Relaxed crystal structures

Eu8Bi4H2O (I4/mmm), relaxed in r2SCAN+rVV10:
{"group": "I4/mmm", "cell": {"a": 4.816, "c": 35.2}, "sites": [["Eu", "4c", 0, 0.5, 0], ["Eu", "4d", 0, 0.5, 0.25], ["Eu", "4e", 0, 0, 0.0818], ["Eu", "4e", 0, 0, 0.3383], ["Bi", "4e", 0, 0, 0.1777], ["Bi", "4e", 0, 0, 0.4323], ["O", "2a", 0, 0, 0], ["H", "4e", 0, 0, 0.2707]]}

Eu2TiO4 (I4/mmm), relaxed in r2SCAN+rVV10:
{"group": "I4/mmm", "cell": {"a": 3.867, "c": 12.294}, "sites": [["Eu", "4e", 0, 0, 0.3559], ["Ti", "2a", 0, 0, 0], ["O", "4c", 0, 0.5, 0], ["O", "4e", 0, 0, 0.1636]]}

Eu3(BO3)(PO4) (R3m), relaxed in r2SCAN+rVV10:
{"group": "R3m", "cell": {"a": 5.254, "c": 19.865}, "sites": [["Eu", "3a", 0, 0, 0], ["Eu", "3a", 0, 0, 0.216], ["Eu", "3a", 0, 0, 0.8106], ["P", "3a", 0, 0, 0.4136], ["O", "3a", 0, 0, 0.3365], ["O", "9b", 0.8401, 0.1599, 0.4392], ["B", "3a", 0, 0, 0.575], ["O", "9b", 0.1517, 0.8483, 0.5739]]}

Eu2SiO3S (C2/m), relaxed in r2SCAN+rVV10:
{"group": "C2/m", "cell": {"a": 12.06, "b": 5.573, "c": 7.775, "beta": 123.72}, "sites": [["Eu", "4i", 0.5432, 0, 0.2611], ["Eu", "4i", 0.836, 0, 0.2067], ["Si", "4i", 0.1961, 0, 0.2002], ["O", "4i", 0.3581, 0, 0.3232], ["S", "4i", 0.1323, 0, 0.4071], ["O", "8j", 0.1396, 0.2411, 0.0568]]}

Eu2PO3N (Cmc21), relaxed in r2SCAN+rVV10:
{"group": "Cmc2_1", "cell": {"a": 5.233, "b": 9.478, "c": 8.209}, "sites": [["Eu", "4a", 0, 0.9837, 0.435], ["Eu", "4a", 0, 0.3463, 0.6811], ["P", "4a", 0, 0.3352, 0.2333], ["N", "4a", 0, 0.409, 0.4052], ["O", "4a", 0, 0.1669, 0.2261], ["O", "8b", 0.2451, 0.3776, 0.1367]]}

Eu2PO3N (P-3m1), relaxed in r2SCAN+rVV10:
{"group": "P-3m1", "cell": {"a": 5.459, "c": 7.712}, "sites": [["Eu", "1a", 0, 0, 0], ["Eu", "1b", 0, 0, 0.5], ["Eu", "2d", "1/3", "2/3", 0.2075], ["P", "2d", "1/3", "2/3", 0.6934], ["O", "6i", 0.1813, 0.8187, 0.7809], ["N", "2d", "1/3", "2/3", 0.4931]]}
